Relaxed structures from a DFT study of an O vacancy near the interface of amorphous HfO2 on amorphous Al2O3

They can include metastable forms and reference structures, such as a clean host or a free molecule. Learned potentials proposed many of the starting structures, and made any amorphous part.

A reaction's end (Al52HHf40O157, charge +1), relaxed in r2SCAN:
250
Lattice="11 0 0 0 11 0 0 0 23.3476" pbc="T T T"
Al 3.303 7.161 0.011
O 0.743 4.513 0.139
Hf 0.047 6.553 0.232
Hf 1.195 9.497 0.329
Hf 4.69 2.316 0.446
O 2.423 0.166 0.536
O 9.662 3.077 0.503
O 3.755 5.454 0.525
O 7.097 7.258 0.643
Hf 8.155 1.841 0.809
Hf 4.51 9.999 0.958
Hf 8.058 8.944 1.091
O 1.736 7.601 1.169
O 10.041 8.219 1.154
O 4.413 7.836 1.323
O 8.578 10.984 1.49
O 7.483 4.977 1.582
O 0.971 1.922 1.673
Hf 5.37 5.839 1.819
O 6.303 9.828 1.805
O 4.397 1.177 2.018
O 5.06 3.781 1.98
O 10.181 5.631 2.02
Hf 0.025 3.739 2.111
O 0.901 9.835 2.358
O 7.051 1.774 2.636
O 3.453 9.946 2.66
Hf 2.349 0.725 2.751
O 1.637 4.374 2.973
Hf 2.897 8.01 3.058
Hf 10.676 8.307 3.134
O 8.434 9.025 3.171
Hf 8.436 5.265 3.32
O 3.896 6.282 3.304
Hf 7.364 10.891 3.367
O 9.509 3.466 3.52
O 6.6 6.452 3.489
Hf 5.269 2.653 3.673
O 1.192 7.128 3.692
O 3.469 1.842 4.142
O 9.425 6.959 4.176
O 1.255 0.854 4.439
O 7.039 3.974 4.352
O 8.946 0.539 4.49
Hf 2.525 5.159 4.487
O 4.448 4.267 4.66
Hf 7.464 7.928 4.726
O 6.351 9.726 4.739
Hf 8.367 2.487 5.044
O 3.208 8.503 4.96
O 10.779 9.136 4.965
O 6.427 1.554 5.153
Hf 10.76 0.094 5.474
O 1.897 3.526 5.54
Hf 5.79 5.509 5.583
O 7.782 6.012 5.716
O 5.72 7.517 5.836
O 1.418 6.087 6.05
Hf 4.64 9.266 6.013
O 4.157 0.245 6.077
Hf 2.616 1.621 6.087
O 10.105 5.107 6.12
Hf 10.537 7.183 6.077
O 10.269 2.073 6.164
O 8.57 8.582 6.229
H 3.844 5.907 6.546
O 1.403 0.013 6.822
O 8.101 3.187 6.893
O 4.346 2.826 7.019
Hf 0.664 4.119 7.011
Hf 5.63 1.23 7.194
O 0.889 8.231 7.334
O 9.888 10.632 7.399
O 7.715 0.827 7.491
O 6.252 5.021 7.487
Hf 8.447 5.108 7.483
Hf 7.919 9.835 7.578
Hf 2.47 7.027 7.727
O 5.878 10.097 7.677
O 1.609 2.417 7.821
O 3.714 8.672 7.837
O 9.607 6.916 7.852
Hf 9.413 1.803 8.072
O 10.071 3.815 8.402
O 1.577 5.283 8.368
Hf 0.622 9.982 8.387
O 3.88 0.772 8.657
Hf 4.916 4.02 8.663
O 6.021 2.339 8.937
O 4.148 5.908 9.306
O 10.99 0.829 9.363
O 8.393 9.246 9.364
Hf 4.295 9.909 9.421
O 8.365 5.478 9.526
Hf 2.237 1.661 9.612
O 3.2 3.514 9.684
O 2.129 10.345 9.745
O 2.124 7.292 9.832
Hf 9.428 7.333 9.863
O 10.97 8.711 9.923
O 8.859 2.188 9.985
O 5.825 8.448 10.011
Hf 2.195 5.233 10.29
O 5.854 10.927 10.428
O 0.792 3.798 10.544
Hf 9.585 4.055 10.519
O 5.633 3.981 10.793
Hf 5.63 1.874 10.891
Hf 4.62 7.104 10.876
O 10.523 6.049 10.998
Hf 7.268 9.607 11.075
O 3.738 1.499 11.236
O 3.628 8.888 11.183
Hf 10.195 0.853 11.298
Hf 1.51 8.89 11.346
O 8.39 7.869 11.497
O 1.301 1.454 11.571
O 8.245 0.287 11.765
O 3.211 5.983 11.976
O 6.182 6.471 12.034
O 10.18 2.705 12.106
O 8.265 4.422 12.052
Al 6.534 4.718 12.077
O 10.991 10.123 12.1
Al 0.888 3.18 12.217
Al 2.758 1.211 12.72
O 6.483 2.091 12.711
Al 10.75 6.269 12.762
O 1.117 7.452 12.809
Al 7.512 7.321 12.987
O 6.844 9.085 13
O 0.662 4.779 13.087
O 2.142 10.455 13.201
Al 8.131 1.329 13.341
O 2.259 2.912 13.351
O 4.269 0.637 13.63
O 9.081 6.326 13.56
Al 2.749 6.614 13.615
O 9.835 0.731 13.674
O 6.592 4.574 13.867
Al 0.349 10.668 13.873
Al 8.383 4.535 13.99
O 3.551 8.197 13.979
Al 5.634 1.544 14.202
O 8.644 2.801 14.302
Al 3.59 10.018 14.256
O 7.028 0.468 14.532
O 4.379 5.858 14.457
Al 1.533 4.096 14.671
O 6.76 7.293 14.74
Al 6.836 9.703 14.671
O 0.879 1.2 14.879
Al 10.235 2.113 14.916
Al 4.899 7.524 15.009
Al 5.383 4.602 15.132
O 1.958 5.848 15.063
O 10.832 9.629 15.207
O 10.842 3.812 15.334
O 5.18 9.491 15.295
O 5.223 2.788 15.405
O 8.23 9.171 15.62
O 8.43 5.194 15.798
O 3.087 10.825 15.769
Al 8.21 7.297 15.896
Al 2.201 1.353 16.035
O 2.413 3.205 15.981
O 9.984 7.071 16.208
O 9.663 1.206 16.327
Al 10.257 5.184 16.433
Al 9.325 10.408 16.357
Al 0.061 8.446 16.5
O 4.294 7.324 16.669
Al 2.302 6.266 16.805
O 5.851 4.892 16.877
Al 4.34 10.308 17.004
Al 5.519 2.388 17.176
O 1.629 7.923 17.15
Al 7.636 4.666 17.33
O 0.746 5.499 17.342
O 5.33 0.709 17.373
O 7.259 2.851 17.364
O 7.353 7.168 17.482
Al 8.527 1.655 17.567
O 10.351 9.685 17.633
O 8.021 10.978 17.611
O 2.504 1.557 17.743
Al 2.545 3.397 17.775
Al 5.604 7.616 17.803
O 9.602 4.39 17.943
O 3.203 5.176 17.906
O 5.508 9.329 18.019
O 2.954 10.078 18.197
O 4.42 3.164 18.422
Al 4.914 4.98 18.458
Al 2.114 8.664 18.684
Al 6.837 10.282 18.679
O 1.178 3.539 18.947
Al 0.173 5.038 19.015
O 9.134 2.063 19.142
O 7.618 5.133 19.071
Al 2.689 0.514 19.247
O 5.324 6.588 19.177
Al 10.691 10.378 19.233
Al 7.993 6.994 19.271
O 0.856 0.638 19.541
O 9.709 6.922 19.515
O 7.613 8.884 19.504
Al 8.822 3.853 19.589
O 0.687 8.999 19.685
O 3.065 7.923 19.938
O 1.11 6.263 19.955
O 6.7 0.446 20.099
Al 1.001 2.304 20.196
O 2.754 1.993 20.295
O 5.361 4.447 20.277
Al 3.98 3.216 20.386
O 9.451 10.787 20.397
Al 8.266 1.289 20.537
O 10.276 4.245 20.54
Al 0.001 7.568 20.454
O 3.789 10.652 20.536
Al 2.686 6.315 20.768
O 7.854 3.061 20.885
Al 5.72 6.107 20.986
O 7.261 6.997 21.016
O 2.983 4.539 21.118
Al 3.982 8.899 21.138
Al 7.24 8.741 21.214
Al 5.284 0.329 21.264
O 5.071 2.26 21.429
Al 6.386 3.508 21.648
O 5.657 9.393 21.581
O 4.32 6.98 21.72
O 0.473 2.414 21.906
Al 9.541 10.633 22.14
O 0.073 8.1 22.173
O 8.467 1.012 22.32
Al 10.371 3.875 22.333
O 6.376 5.116 22.427
O 1.934 6.352 22.422
O 8.388 9.313 22.446
O 9.438 5.549 22.721
O 3.105 8.973 22.775
Al 2.501 4.57 22.892
O 0.076 10.961 22.9
O 5.171 0.425 23.048
O 2.817 2.808 23.238
Al 1.345 1.551 23.276
O 6.62 2.749 23.313
Al 7.773 5.745 23.323

A reaction's end (Al52HHf40O157, charge +1), relaxed in r2SCAN:
250
Lattice="11 0 0 0 11 0 0 0 23.3476" pbc="T T T"
Al 3.29 7.15 0.035
O 0.725 4.504 0.149
Hf 0.023 6.539 0.256
Hf 1.169 9.49 0.335
Hf 4.678 2.281 0.425
O 2.395 0.157 0.528
O 9.646 3.067 0.513
O 3.733 5.444 0.546
O 7.051 7.24 0.652
Hf 8.148 1.817 0.798
Hf 4.481 9.982 0.978
Hf 8.016 8.932 1.078
O 1.681 7.593 1.23
O 9.984 8.189 1.158
O 4.385 7.819 1.349
O 8.565 10.957 1.479
O 7.46 4.98 1.605
O 0.955 1.92 1.671
Hf 5.349 5.821 1.829
O 6.28 9.815 1.803
O 4.382 1.128 2
O 5.044 3.745 1.95
O 10.161 5.614 2.033
Hf 0.022 3.737 2.136
O 0.816 9.871 2.346
O 7.024 1.738 2.599
Hf 2.316 0.712 2.739
O 3.376 9.909 2.652
O 1.628 4.399 2.979
Hf 2.841 7.984 3.107
Hf 10.586 8.372 3.133
O 8.416 9.019 3.172
Hf 8.434 5.255 3.344
O 3.869 6.274 3.328
Hf 7.348 10.875 3.373
O 6.542 6.407 3.537
Hf 5.276 2.593 3.625
O 9.505 3.464 3.551
O 1.085 7.215 3.839
O 3.46 1.814 4.117
O 9.397 6.97 4.188
O 7.025 3.928 4.324
O 1.24 0.842 4.432
O 8.941 0.531 4.474
Hf 2.603 5.059 4.527
O 4.485 4.213 4.591
O 6.292 9.677 4.671
Hf 7.479 7.909 4.754
O 3.225 8.511 4.978
O 10.721 9.159 5.007
O 6.436 1.508 5.124
Hf 8.352 2.478 5.064
Hf 10.74 0.118 5.483
O 1.876 3.469 5.535
Hf 5.785 5.485 5.509
O 7.8 5.938 5.697
O 5.731 7.47 5.877
Hf 10.85 7.199 5.999
Hf 4.672 9.26 6.011
O 4.171 0.228 6.072
Hf 2.629 1.589 6.064
O 10.286 5.152 6.104
O 1.634 6.061 6.091
O 10.232 2.065 6.157
O 8.431 8.66 6.263
O 1.415 0.033 6.812
O 4.356 2.813 6.916
O 8.089 3.306 6.868
Hf 0.795 4.161 7.086
Hf 5.648 1.245 7.181
O 1.076 8.232 7.311
Hf 8.659 5.18 7.431
O 9.928 10.638 7.428
O 7.757 0.903 7.453
Hf 7.947 9.903 7.627
O 6.356 5.277 7.688
O 5.91 10.146 7.67
O 1.653 2.43 7.833
Hf 2.702 6.947 7.777
O 9.744 7.015 7.772
O 3.793 8.692 7.875
H 6.109 6.163 8.005
Hf 9.47 1.823 8.078
O 10.147 3.82 8.373
Hf 0.688 9.941 8.359
O 1.487 5.437 8.489
Hf 4.758 4.058 8.552
O 3.905 0.825 8.652
O 5.988 2.439 8.857
O 4.139 5.971 9.279
O 0.019 0.851 9.365
O 8.457 9.259 9.392
Hf 4.337 9.971 9.43
O 8.495 5.538 9.47
Hf 2.228 1.657 9.63
O 3.179 3.571 9.688
O 2.164 10.38 9.732
Hf 9.513 7.367 9.827
O 0.069 8.704 9.918
O 8.861 2.234 9.964
O 2.31 7.356 10.016
O 5.829 8.463 10.004
Hf 2.151 5.275 10.384
O 5.932 10.984 10.371
O 0.8 3.765 10.548
Hf 9.605 4.072 10.516
Hf 5.632 1.951 10.825
O 5.611 4.022 10.783
Hf 4.543 7.186 10.9
O 10.623 6.063 10.982
Hf 7.288 9.606 11.066
O 3.748 1.517 11.223
Hf 10.211 0.847 11.294
O 3.699 9.033 11.256
Hf 1.573 8.937 11.394
O 8.431 7.858 11.471
O 1.311 1.443 11.591
O 8.278 0.286 11.748
O 8.258 4.46 12.009
Al 6.517 4.771 12.049
O 3.254 5.945 12.034
O 6.164 6.52 12.023
O 10.177 2.706 12.104
O 10.996 10.127 12.102
Al 0.887 3.166 12.229
Al 2.778 1.216 12.72
O 6.488 2.081 12.662
Al 10.781 6.287 12.758
O 1.151 7.465 12.828
Al 7.531 7.329 12.961
O 6.89 9.095 12.993
O 0.691 4.785 13.069
O 2.147 10.452 13.203
Al 8.137 1.338 13.312
O 2.265 2.907 13.357
O 9.107 6.322 13.543
O 4.272 0.64 13.629
Al 2.774 6.605 13.648
O 9.838 0.737 13.673
O 6.594 4.589 13.838
Al 0.348 10.675 13.878
Al 8.384 4.548 13.966
O 3.57 8.196 13.979
Al 5.645 1.555 14.166
O 8.644 2.814 14.277
Al 3.605 10.019 14.254
O 7.037 0.481 14.508
O 4.388 5.865 14.485
Al 1.543 4.09 14.674
O 6.777 7.295 14.727
Al 6.852 9.716 14.66
O 0.877 1.202 14.882
Al 10.228 2.118 14.91
Al 4.921 7.532 15.016
Al 5.4 4.605 15.122
O 1.958 5.84 15.076
O 10.833 9.632 15.208
O 10.845 3.816 15.322
O 5.196 9.498 15.284
O 5.238 2.794 15.38
O 8.232 9.177 15.624
O 8.427 5.194 15.787
O 3.086 10.815 15.767
Al 8.208 7.302 15.896
Al 2.201 1.345 16.037
O 2.416 3.198 15.987
O 9.981 7.072 16.204
O 9.654 1.212 16.32
Al 10.251 5.182 16.428
Al 9.329 10.412 16.356
Al 0.06 8.446 16.498
O 4.305 7.341 16.674
Al 2.287 6.259 16.816
O 5.85 4.884 16.875
Al 4.34 10.309 17.005
Al 5.514 2.394 17.158
O 1.625 7.918 17.155
Al 7.637 4.662 17.325
O 5.318 0.718 17.352
O 7.255 2.848 17.359
O 0.731 5.499 17.351
O 7.351 7.162 17.482
Al 8.521 1.654 17.565
O 10.353 9.684 17.632
O 8.023 10.975 17.614
O 2.488 1.549 17.747
Al 2.539 3.389 17.781
Al 5.606 7.62 17.814
O 9.588 4.383 17.936
O 3.195 5.176 17.912
O 5.51 9.335 18.023
O 2.951 10.072 18.201
O 4.413 3.161 18.415
Al 4.91 4.977 18.455
Al 2.11 8.658 18.69
Al 6.848 10.269 18.682
O 1.166 3.539 18.95
Al 0.157 5.039 19.024
O 9.13 2.054 19.142
O 7.608 5.123 19.069
O 5.321 6.584 19.181
Al 10.685 10.369 19.235
Al 2.676 0.507 19.251
Al 7.989 6.975 19.273
O 0.845 0.631 19.549
O 9.707 6.902 19.521
O 7.616 8.865 19.5
Al 8.81 3.842 19.588
O 0.677 8.989 19.691
O 3.051 7.911 19.949
O 1.099 6.252 19.977
O 6.69 0.432 20.096
Al 0.987 2.301 20.197
O 2.741 1.991 20.293
O 5.346 4.439 20.28
Al 3.966 3.214 20.392
O 9.437 10.771 20.391
Al 8.256 1.278 20.531
O 10.257 4.237 20.546
Al 10.991 7.56 20.467
O 3.762 10.64 20.548
Al 2.672 6.308 20.791
O 7.836 3.046 20.876
Al 5.706 6.097 20.993
O 7.252 6.981 21.017
O 2.97 4.533 21.138
Al 7.225 8.723 21.206
Al 3.961 8.886 21.15
Al 5.269 0.307 21.257
O 5.055 2.247 21.431
Al 6.375 3.495 21.647
O 5.642 9.373 21.558
O 4.305 6.967 21.734
O 0.457 2.408 21.907
Al 9.525 10.612 22.135
O 0.06 8.095 22.189
O 8.458 0.997 22.31
Al 10.353 3.867 22.344
O 6.363 5.1 22.432
O 1.92 6.353 22.45
O 8.365 9.296 22.441
O 9.416 5.539 22.735
O 3.086 8.953 22.796
Al 2.485 4.559 22.91
O 0.057 10.948 22.894
O 5.151 0.389 23.039
O 2.804 2.795 23.241
Al 1.326 1.546 23.274
O 6.611 2.727 23.304
Al 7.751 5.73 23.34

A reaction's end (Al52HHf40O157, charge +1), relaxed in HSE06:
250
Lattice="11 0 0 0 11 0 0 0 23.3476" pbc="T T T"
Al 3.3 7.164 0.008
O 0.739 4.515 0.14
Hf 0.04 6.552 0.23
Hf 1.188 9.501 0.325
Hf 4.686 2.312 0.437
O 2.408 0.172 0.529
O 9.66 3.069 0.501
O 3.755 5.456 0.519
O 7.106 7.259 0.629
Hf 8.149 1.837 0.798
Hf 4.507 10.001 0.954
Hf 8.055 8.943 1.08
O 1.731 7.607 1.159
O 10.037 8.215 1.152
O 4.406 7.833 1.324
O 8.567 10.984 1.486
O 7.462 4.982 1.578
O 0.973 1.928 1.673
Hf 5.353 5.831 1.825
O 6.302 9.825 1.797
O 4.384 1.168 2.004
O 5.049 3.773 1.978
O 10.166 5.623 2.012
Hf 0.021 3.743 2.11
O 0.889 9.84 2.349
O 7.041 1.765 2.626
O 3.436 9.942 2.639
Hf 2.349 0.726 2.744
O 1.614 4.379 2.996
Hf 2.89 8.008 3.049
Hf 10.664 8.327 3.134
O 8.43 9.024 3.161
Hf 8.43 5.266 3.308
O 3.88 6.274 3.296
Hf 7.37 10.888 3.359
O 9.502 3.473 3.517
O 6.598 6.448 3.494
Hf 5.275 2.652 3.675
O 1.181 7.154 3.689
O 3.478 1.835 4.139
O 9.421 6.96 4.172
O 1.264 0.851 4.441
O 7.041 3.972 4.35
O 8.948 0.548 4.481
Hf 2.532 5.152 4.496
O 4.456 4.27 4.66
Hf 7.469 7.925 4.726
O 6.361 9.722 4.735
O 3.234 8.507 4.942
Hf 8.369 2.487 5.045
O 10.766 9.142 4.966
O 6.436 1.558 5.154
Hf 10.763 0.1 5.475
O 1.906 3.524 5.552
Hf 5.805 5.504 5.585
O 7.791 6.008 5.716
O 5.733 7.514 5.835
O 1.424 6.089 6.049
Hf 4.653 9.261 6.01
O 4.163 0.242 6.091
Hf 2.621 1.616 6.08
O 10.12 5.114 6.139
Hf 10.535 7.186 6.076
O 10.267 2.064 6.164
O 8.567 8.58 6.231
H 3.851 5.909 6.544
O 1.398 0.014 6.819
O 8.119 3.186 6.897
O 4.361 2.821 7.029
Hf 0.678 4.115 7.022
Hf 5.632 1.227 7.208
O 0.886 8.233 7.332
O 9.887 10.635 7.399
O 7.716 0.824 7.507
O 6.263 5.016 7.488
Hf 8.462 5.109 7.485
Hf 7.925 9.834 7.581
Hf 2.463 7.033 7.726
O 5.886 10.089 7.676
O 1.623 2.408 7.823
O 3.722 8.663 7.832
O 9.607 6.921 7.855
Hf 9.417 1.805 8.075
O 10.084 3.811 8.408
O 1.619 5.268 8.36
Hf 0.621 9.988 8.389
O 3.901 0.765 8.677
Hf 4.931 4.018 8.67
O 6.026 2.338 8.95
O 4.169 5.901 9.336
O 10.998 0.82 9.367
O 8.39 9.236 9.367
Hf 4.306 9.896 9.423
O 8.383 5.476 9.526
Hf 2.253 1.654 9.617
O 3.219 3.503 9.688
O 2.136 10.336 9.739
O 2.112 7.277 9.819
Hf 9.428 7.333 9.867
O 10.972 8.714 9.924
O 8.891 2.187 9.993
O 5.828 8.449 10.025
Hf 2.225 5.232 10.286
O 5.854 10.92 10.445
Hf 9.601 4.06 10.527
O 0.808 3.819 10.558
O 5.644 3.973 10.806
Hf 5.621 1.869 10.898
Hf 4.64 7.1 10.897
O 10.511 6.053 11.013
Hf 7.277 9.607 11.085
O 3.623 8.872 11.173
Hf 10.207 0.862 11.308
O 3.733 1.493 11.25
Hf 1.509 8.883 11.341
O 8.396 7.873 11.504
O 1.306 1.462 11.569
O 8.256 0.287 11.767
O 3.216 5.992 11.98
O 6.201 6.463 12.04
O 10.194 2.716 12.108
O 8.274 4.418 12.057
Al 6.549 4.71 12.083
O 0.008 10.127 12.105
Al 0.897 3.188 12.224
Al 2.754 1.213 12.733
O 6.482 2.084 12.713
Al 10.755 6.266 12.769
O 1.118 7.449 12.811
Al 7.524 7.317 12.994
O 6.854 9.078 13.004
O 0.67 4.782 13.1
O 2.145 10.466 13.218
Al 8.131 1.325 13.341
O 2.251 2.907 13.364
O 4.267 0.644 13.643
O 9.087 6.321 13.567
Al 2.748 6.617 13.621
O 9.844 0.74 13.664
O 6.599 4.576 13.869
Al 0.353 10.671 13.88
Al 8.389 4.534 13.992
O 3.55 8.201 13.986
Al 5.638 1.542 14.207
O 8.645 2.799 14.297
Al 3.591 10.025 14.268
O 7.029 0.461 14.526
O 4.386 5.865 14.457
Al 1.525 4.094 14.681
O 6.765 7.3 14.744
Al 6.837 9.695 14.672
O 0.871 1.198 14.894
Al 10.232 2.112 14.915
Al 4.899 7.53 15.014
Al 5.389 4.609 15.131
O 1.963 5.844 15.068
O 10.824 9.633 15.21
O 10.832 3.814 15.337
O 5.179 9.495 15.291
O 5.228 2.796 15.399
O 8.228 9.171 15.627
O 8.429 5.195 15.804
O 3.089 10.83 15.778
Al 8.208 7.3 15.903
Al 2.198 1.354 16.04
O 2.403 3.202 15.988
O 9.979 7.074 16.211
O 9.643 1.206 16.318
Al 10.247 5.183 16.438
Al 9.323 10.41 16.357
Al 0.054 8.451 16.502
O 4.308 7.329 16.672
Al 2.282 6.261 16.808
O 5.848 4.887 16.878
Al 4.342 10.32 17.009
Al 5.514 2.402 17.17
O 1.622 7.922 17.152
Al 7.631 4.669 17.335
O 0.733 5.499 17.346
O 5.324 0.725 17.362
O 7.254 2.856 17.364
O 7.353 7.162 17.487
Al 8.514 1.655 17.562
O 10.355 9.696 17.631
O 8.019 10.977 17.613
O 2.494 1.558 17.747
Al 2.54 3.396 17.779
Al 5.61 7.623 17.806
O 9.597 4.391 17.947
O 3.193 5.178 17.899
O 5.513 9.338 18.015
O 2.954 10.079 18.2
O 4.411 3.172 18.416
Al 4.902 4.987 18.449
Al 2.11 8.666 18.684
Al 6.845 10.276 18.683
O 1.175 3.543 18.951
Al 0.164 5.038 19.021
O 9.123 2.06 19.135
O 7.616 5.13 19.073
Al 2.685 0.516 19.247
O 5.317 6.589 19.172
Al 10.692 10.383 19.232
Al 7.993 6.985 19.275
O 0.857 0.64 19.55
O 9.707 6.91 19.523
O 7.614 8.877 19.501
Al 8.818 3.847 19.585
O 0.677 8.997 19.679
O 3.052 7.928 19.944
O 1.107 6.261 19.957
O 6.697 0.439 20.097
Al 1.004 2.308 20.198
O 2.755 1.997 20.289
O 5.353 4.449 20.269
Al 3.975 3.224 20.383
O 9.448 10.79 20.39
Al 8.26 1.287 20.529
O 10.27 4.232 20.542
Al -0.001 7.565 20.452
O 3.783 10.653 20.535
Al 2.682 6.319 20.772
O 7.845 3.053 20.874
Al 5.715 6.106 20.978
O 7.252 7 21.008
O 2.981 4.545 21.118
Al 3.975 8.901 21.137
Al 7.232 8.741 21.207
Al 5.277 0.326 21.257
O 5.065 2.265 21.425
Al 6.383 3.507 21.637
O 5.651 9.393 21.569
O 4.314 6.981 21.714
O 0.478 2.416 21.908
Al 9.535 10.634 22.13
O 0.068 8.09 22.169
O 8.464 1.013 22.311
Al 10.368 3.872 22.336
O 6.381 5.114 22.41
O 1.931 6.351 22.424
O 8.379 9.317 22.436
O 9.433 5.54 22.723
O 3.108 8.977 22.777
Al 2.499 4.575 22.889
O 0.064 10.954 22.894
O 5.161 0.423 23.037
O 2.816 2.816 23.236
Al 1.345 1.563 23.28
O 6.613 2.747 23.305
Al 7.767 5.741 23.319
